Relaxed structures from a DFT study of the reaction OH* + aniline → NHPh* + H2O (surface group's replacement) on amorphous SiO2 with 4.1 OH per nm²

They can include metastable forms and reference structures, such as a clean host or a free molecule. Learned potentials proposed many of the starting structures, and made any amorphous part.

A slab (C6H17NO59Si29), relaxed in r2SCAN+rVV10 with the first 34 atoms held:
112
Lattice="12.0481 0 0 -0.1842 12.0409 0 0 0 27.5" pbc="T T F"
H 6.495 8.504 6
H 1.397 2.37 6.221
H 5.891 4.253 6.189
H 11.44 11.547 6.236
O 0.269 11.59 6.618
O 0.771 2.226 6.933
O 8.161 3.645 7.092
H 10.634 4.226 7.212
Si 6.606 3.958 7.436
Si 6.571 8.685 7.449
Si 0.771 0.764 7.654
O 7.192 10.182 7.744
H 2.94 4.14 7.884
Si 9.444 3.98 8.027
O 5.941 2.668 8.148
O 7.549 7.546 8.092
O 5.076 8.57 8.086
O 2.237 0.405 8.21
O 6.488 5.182 8.481
O 9.145 0.083 8.704
O 11.695 0.874 8.784
O 9.067 5.368 8.81
O 3.884 10.753 8.875
O 9.703 2.679 8.951
Si 7.654 6.183 8.968
Si 7.948 10.878 9
Si 3.326 0.06 9.346
Si 10.2 1.178 9.301
Si 4.285 9.267 9.312
O 8.806 9.659 9.647
O 2.968 8.441 9.835
O 6.863 11.426 10.101
O 5.329 9.28 10.562
O 2.308 11.819 10.685
Si 3.015 4.301 9.326
O 3.027 5.897 9.451
O 4.473 1.163 9.658
Si 5.363 2.515 9.668
O 4.377 3.743 9.989
O 1.793 3.617 10.146
O 7.324 6.423 10.536
Si 2.856 7.019 10.568
O 6.524 2.627 10.809
O 10.351 1.098 10.902
Si 9.199 9.478 11.217
O 1.409 6.774 11.268
O 10.681 10.009 11.509
O 11.73 3.278 11.56
O 4.135 7.029 11.578
Si 1.3 3.314 11.66
O 9.003 7.965 11.717
Si 7.105 11.491 11.705
O 9.036 3.186 11.766
Si 10.445 2.369 11.909
Si 4.959 8.404 11.913
O 7.958 0.865 12.036
Si 7.605 2.438 12.007
Si 7.657 7.086 11.966
Si 2.016 0.285 12.143
O 8.18 10.366 12.104
O 1.963 1.92 12.185
O 0.338 11.795 12.38
O 6.406 7.998 12.492
O 1.699 4.569 12.648
Si 1.182 6.12 12.739
O 5.862 11.315 12.723
O 3.961 9.257 12.848
Si 11.422 10.592 12.823
O 7.944 6.049 13.165
O 2.771 11.624 13.266
O 10.698 1.841 13.405
O 11.722 6.126 13.353
O 0.214 9.325 13.379
O 7.129 2.763 13.52
O 1.962 7.181 13.704
O 10.368 11.252 13.888
Si 3.367 10.278 13.96
Si 1.168 8.457 14.367
Si 5.949 11.271 14.374
Si 10.283 0.727 14.494
H 8.021 10.433 14.516
H 0.465 2.927 14.692
Si 8.248 6.438 14.727
O 8.718 0.926 14.824
Si 11.211 6.585 14.847
O 9.716 7.156 14.764
O 6.204 0.728 14.936
Si 7.362 1.851 14.871
H 2.889 3.373 14.876
O 2.281 9.497 14.885
O 7.136 10.267 14.862
O 4.577 10.659 14.94
H 7.035 8.311 15.136
C 1.09 2.301 15.319
C 2.455 2.546 15.427
O 7.126 7.377 15.377
O 0.161 7.744 15.427
O 8.358 5.075 15.611
O 11.133 5.301 15.848
N 11.166 0.997 15.925
H 9.259 4.896 15.925
C 0.509 1.231 16.007
H 11.893 4.736 16.017
H 7.512 3.689 16.076
C 3.257 1.744 16.229
O 7.251 2.753 16.182
H 4.318 1.94 16.316
H 10.808 0.517 16.741
C 1.323 0.417 16.799
C 2.682 0.678 16.911
H 0.701 11.615 17.322
H 3.298 0.033 17.525

A slab (C6H17NO59Si29), relaxed in r2SCAN+rVV10 with the first 34 atoms held:
112
Lattice="12.0481 0 0 -0.1842 12.0409 0 0 0 27.5" pbc="T T F"
H 6.495 8.504 6
H 1.397 2.37 6.221
H 5.891 4.253 6.189
H 11.44 11.547 6.236
O 0.269 11.59 6.618
O 0.771 2.226 6.933
O 8.161 3.645 7.092
H 10.634 4.226 7.212
Si 6.606 3.958 7.436
Si 6.571 8.685 7.449
Si 0.771 0.764 7.654
O 7.192 10.182 7.744
H 2.94 4.14 7.884
Si 9.444 3.98 8.027
O 5.941 2.668 8.148
O 7.549 7.546 8.092
O 5.076 8.57 8.086
O 2.237 0.405 8.21
O 6.488 5.182 8.481
O 9.145 0.083 8.704
O 11.695 0.874 8.784
O 9.067 5.368 8.81
O 3.884 10.753 8.875
O 9.703 2.679 8.951
Si 7.654 6.183 8.968
Si 7.948 10.878 9
Si 3.326 0.06 9.346
Si 10.2 1.178 9.301
Si 4.285 9.267 9.312
O 8.806 9.659 9.647
O 2.968 8.441 9.835
O 6.863 11.426 10.101
O 5.329 9.28 10.562
O 2.308 11.819 10.685
Si 3.015 4.298 9.33
O 3.019 5.894 9.453
O 4.471 1.163 9.66
Si 5.362 2.514 9.666
O 4.385 3.747 9.99
O 1.808 3.599 10.159
O 7.314 6.432 10.528
Si 2.852 7.018 10.57
O 6.527 2.607 10.807
O 10.334 1.09 10.904
Si 9.199 9.471 11.215
O 1.408 6.78 11.269
O 11.732 3.262 11.547
O 10.672 10.023 11.511
O 4.14 7.023 11.57
Si 1.3 3.318 11.675
O 9.002 7.96 11.713
Si 7.098 11.476 11.702
O 9.035 3.168 11.766
Si 10.45 2.359 11.916
Si 4.962 8.396 11.911
Si 7.605 2.43 12.004
Si 7.658 7.077 11.964
Si 2.01 0.288 12.14
O 7.932 0.849 12.093
O 8.179 10.357 12.107
O 1.962 1.923 12.22
O 0.325 11.814 12.384
O 6.408 7.992 12.498
O 1.686 4.581 12.648
Si 1.162 6.133 12.745
O 5.842 11.258 12.692
O 3.954 9.245 12.844
Si 11.41 10.607 12.825
O 7.945 6.008 13.126
O 11.702 6.171 13.332
O 2.758 11.619 13.268
O 10.701 1.838 13.412
O 0.215 9.355 13.377
O 7.123 2.783 13.516
O 1.953 7.196 13.701
O 10.353 11.271 13.896
Si 3.357 10.264 13.952
Si 5.949 11.217 14.339
Si 1.149 8.462 14.369
H 7.972 10.255 14.353
Si 10.304 0.738 14.523
H 5.139 3.617 14.54
Si 8.287 6.317 14.705
O 9.694 7.142 14.732
Si 7.35 1.849 14.844
O 7.137 10.228 14.836
O 6.239 0.689 14.854
Si 11.202 6.58 14.86
O 2.266 9.506 14.885
O 4.567 10.658 14.931
O 8.78 1.091 14.953
H 2.897 4.375 15.172
H 6.984 8.089 15.225
O 7.113 7.153 15.422
O 0.132 7.773 15.418
O 8.606 4.945 15.484
C 4.87 3.671 15.587
H 7.938 4.262 15.738
H 0.025 0.646 15.921
O 11.156 0.92 15.88
C 3.603 4.109 15.95
O 11.327 5.32 15.856
H 10.487 4.846 15.959
N 7.097 2.852 16.221
C 5.789 3.308 16.573
H 7.628 2.58 17.039
C 3.241 4.209 17.287
H 2.251 4.554 17.558
C 5.432 3.417 17.916
C 4.167 3.868 18.266
H 6.146 3.144 18.687
H 3.905 3.947 19.314
